Relaxed structures from a DFT study of the aqueous equilibrium [Cu(H2O)4]⁺ + C2H4N4 ⇌ [Cu(C2H4N4)(H2O)2]⁺ + 2 H2O; ligand, in any protonation state: 3-amino-1,2,4-triazole

They can include metastable forms and fragments. Learned potentials proposed many of the starting structures.

A dissolved species (2 C, 1 Cu, 8 H, 4 N and 2 O atoms, charge +1, singlet), relaxed in B3LYP-D4 in a continuum of water:
17
pbc="F F F"
Cu -0.503 -0.585 1.169
C -1.386 -1.147 -1.598
N -0.584 -0.448 -0.73
C 0.158 0.349 -1.529
N 1.072 1.246 -1.129
N -0.21 0.109 -2.802
N -1.193 -0.843 -2.856
H -2.114 -1.886 -1.267
H 1.678 1.682 -1.816
H 1.357 1.237 -0.147
O -0.759 -1.087 3.053
O 1.338 0.822 1.75
H 0.155 0.539 -3.649
H -0.559 -0.382 3.692
H -1.634 -1.429 3.302
H 1.122 1.508 2.401
H 2.061 0.314 2.153

A dissolved species (2 C, 1 Cu, 6 H, 4 N and 1 O atoms, charge +1, singlet), relaxed in B3LYP-D4 in a continuum of water:
14
pbc="F F F"
Cu 0.767 0.708 -1.352
C -0.77 -1.666 -0.637
N -0.216 -0.466 -0.257
C -0.532 -0.348 1.049
N -0.245 0.687 1.857
N -1.238 -1.439 1.397
N -1.395 -2.282 0.332
H -0.693 -2.061 -1.649
H -0.372 0.578 2.86
H 0.458 1.354 1.554
O 1.777 1.852 -2.516
H 2.697 2.018 -2.249
H -1.629 -1.663 2.311
H 1.391 2.726 -2.698

A dissolved species (2 C, 1 Cu, 10 H, 4 N and 3 O atoms, charge +1, singlet), relaxed in B3LYP-D4 in a continuum of water:
20
pbc="F F F"
Cu -0.64 -0.964 -0.228
C 2.309 -1.136 0.292
N 1.143 -0.415 0.287
C 1.518 0.821 0.671
N 0.715 1.897 0.775
N 2.848 0.804 0.886
N 3.363 -0.441 0.646
H 2.355 -2.191 0.027
H 1.067 2.717 1.261
H -0.292 1.719 0.812
O -2.003 0.783 0.724
O -2.172 -2.296 -0.388
O -1.142 -0.024 -2.305
H -2.441 0.54 1.555
H -1.921 -3.23 -0.305
H -0.698 0.834 -2.388
H 3.443 1.573 1.188
H -2.722 1.065 0.137
H -2.085 0.182 -2.41
H -2.645 -2.238 -1.235

A dissolved species (2 C, 1 Cu, 8 H, 4 N and 2 O atoms, charge +1, singlet), relaxed in B3LYP-D4 in a continuum of water:
17
pbc="F F F"
Cu -0.708 -0.895 0.676
C 1.864 -1.046 -0.714
N 0.741 -0.365 -0.452
C 0.885 0.813 -1.156
N -0.083 1.768 -1.198
N 2.032 0.871 -1.821
N 2.624 -0.319 -1.522
H 2.129 -2.031 -0.337
H 0.204 2.684 -1.532
H -0.754 1.767 -0.428
O -1.873 1.104 1.098
O -2 -1.953 1.723
H 3.54 -0.557 -1.9
H -2.839 1.032 1.039
H -1.704 1.463 1.984
H -1.703 -2.827 2.027
H -2.354 -1.507 2.511

A dissolved species with 12 outer waters (2 C, 1 Cu, 32 H, 4 N and 14 O atoms, charge +1, singlet), relaxed in B3LYP-D4 in a continuum of water:
53
pbc="F F F"
Cu -1.045 0.262 0.667
C -1.654 -1.109 -1.898
N -1.155 -0.026 -1.229
C -0.694 0.785 -2.21
N -0.143 1.998 -2.028
N -0.921 0.192 -3.393
N -1.533 -1.016 -3.2
H -2.107 -1.964 -1.4
H 0.327 2.444 -2.81
H 0.139 2.245 -1.074
O -1.233 -0.164 2.56
O 0.369 2.069 0.792
H -0.695 0.538 -4.352
H -0.904 0.443 3.273
H -1.982 -0.728 2.899
H 0.195 2.702 1.52
H 1.26 1.676 0.973
O -3.079 -1.936 3.279
H -3.317 -1.954 4.218
H -2.515 -2.739 3.136
O 2.235 -0.093 3.801
H 1.815 -0.919 3.479
H 1.476 0.475 4.057
O -1.349 -3.987 2.684
H -1.181 -4.632 3.388
H -0.52 -3.451 2.62
O -0.312 1.029 -5.973
H -0.556 0.254 -6.541
H -0.887 1.751 -6.269
O -0.135 3.806 2.943
H -0.987 4.272 2.936
H 0.53 4.493 3.111
O 2.696 0.769 1.237
H 2.647 0.511 2.191
H 3.575 1.192 1.097
O 0.727 -2.175 2.52
H 1.117 -2.073 1.619
H 0.043 -1.468 2.552
O 1.829 -1.543 0.04
H 1.098 -1.293 -0.546
H 2.19 -0.685 0.374
O -0.057 1.454 4.339
H -0.395 1.543 5.243
H -0.079 2.359 3.946
O -0.936 -1.228 -7.376
H -1.575 -1.091 -8.092
H -1.418 -1.769 -6.698
O 5.138 1.97 0.742
H 5.893 1.431 1.029
H 5.252 2.813 1.21
O -2.129 -2.65 -5.368
H -3.094 -2.698 -5.448
H -1.962 -2.082 -4.568

A dissolved species with 12 outer waters (2 C, 1 Cu, 32 H, 4 N and 14 O atoms, charge +1, singlet), relaxed in B3LYP-D4 in a continuum of water:
53
pbc="F F F"
Cu 1.007 -0.585 0.898
C 3.401 -0.534 -0.814
N 2.4 0.123 -0.215
C 2.541 1.42 -0.647
N 1.66 2.414 -0.322
N 3.568 1.572 -1.472
N 4.092 0.32 -1.558
H 3.632 -1.592 -0.718
H 2.031 3.359 -0.396
H 1.104 2.237 0.524
O -0.093 1.325 1.661
O -0.262 -1.813 1.699
H 4.916 0.133 -2.129
H -1.009 1.168 1.32
H -0.166 1.271 2.637
H -0.239 -2.817 1.7
H -0.986 -1.483 2.297
O -2.842 2.693 -1.278
H -2.836 3.605 -0.95
H -1.952 2.561 -1.694
O -0.224 -0.625 -2.549
H 0.68 -0.846 -2.275
H -0.27 0.363 -2.485
O -1.853 -4.413 -0.794
H -1.977 -3.434 -0.831
H -2.746 -4.777 -0.694
O -1.902 -1.642 -0.64
H -1.32 -1.731 0.144
H -1.304 -1.291 -1.349
O 3.434 3.384 -3.624
H 3.549 2.786 -2.844
H 3.7 4.262 -3.31
O -2.248 -0.721 3.145
H -1.719 -0.113 3.707
H -2.576 -0.151 2.422
O 0.822 3.253 -4.472
H 0.521 4.156 -4.655
H 1.763 3.35 -4.177
O -0.303 -4.437 1.52
H -0.878 -4.527 0.723
H -0.828 -4.809 2.266
O -0.386 2.096 -2.31
H -0.012 2.536 -3.115
H 0.282 2.267 -1.606
O -0.467 1.023 4.43
H 0.236 0.615 4.961
H -0.773 1.78 4.953
O -1.778 -5.444 3.657
H -2.34 -4.755 4.046
H -1.211 -5.734 4.389
O -2.606 0.761 0.673
H -2.769 1.486 0.021
H -2.464 -0.045 0.128

A dissolved species with 12 outer waters (2 C, 1 Cu, 34 H, 4 N and 15 O atoms, charge +1, singlet), relaxed in B3LYP-D4 in a continuum of water:
56
pbc="F F F"
Cu -0.943 -1.253 0.479
C -0.611 -2.629 -2.167
N -0.528 -1.497 -1.397
C -0.117 -0.549 -2.259
N 0.045 0.771 -1.959
N 0.031 -1.107 -3.47
N -0.28 -2.435 -3.422
H -0.917 -3.595 -1.771
H 0.661 1.287 -2.595
H 0.259 0.928 -0.967
O -1.001 -1.914 2.369
O 0.539 0.841 0.959
H 0.378 -0.657 -4.342
H -1.331 -1.242 3.011
H -1.697 -2.619 2.403
H -0.096 1.251 1.588
H 1.141 0.268 1.489
O -2.73 0.264 0.621
H -2.366 0.966 1.204
H -2.838 0.689 -0.264
O -2.778 1.431 -1.87
H -2.988 2.378 -1.86
H -1.803 1.385 -1.998
O -2.344 -0.176 4.051
H -3.201 -0.452 3.646
H -2.429 -0.319 5.006
O 2.673 2.437 0.329
H 2.47 3.373 0.184
H 1.813 1.992 0.536
O 2.647 -1.666 -0.469
H 2.607 -1.395 0.478
H 1.722 -1.849 -0.701
O 1.192 0.214 -5.648
H 0.587 0.757 -6.176
H 1.642 0.847 -5.035
O -1.475 1.87 2.514
H -1.778 1.272 3.238
H -1.654 2.777 2.803
O 2.481 -0.699 2.121
H 3.202 -0.039 2.289
H 2.416 -1.252 2.914
O -3.189 -3.531 2.457
H -3.348 -4.036 1.645
H -3.749 -2.723 2.374
O -4.343 -1.031 2.364
H -5.28 -0.785 2.337
H -3.904 -0.545 1.62
O 4.259 1.353 2.302
H 3.784 1.854 1.596
H 5.131 1.154 1.927
O 3.624 0.684 -1.63
H 3.255 -0.166 -1.291
H 3.35 1.347 -0.958
O 2.276 1.784 -3.708
H 2.83 1.353 -3.003
H 2.7 2.635 -3.895
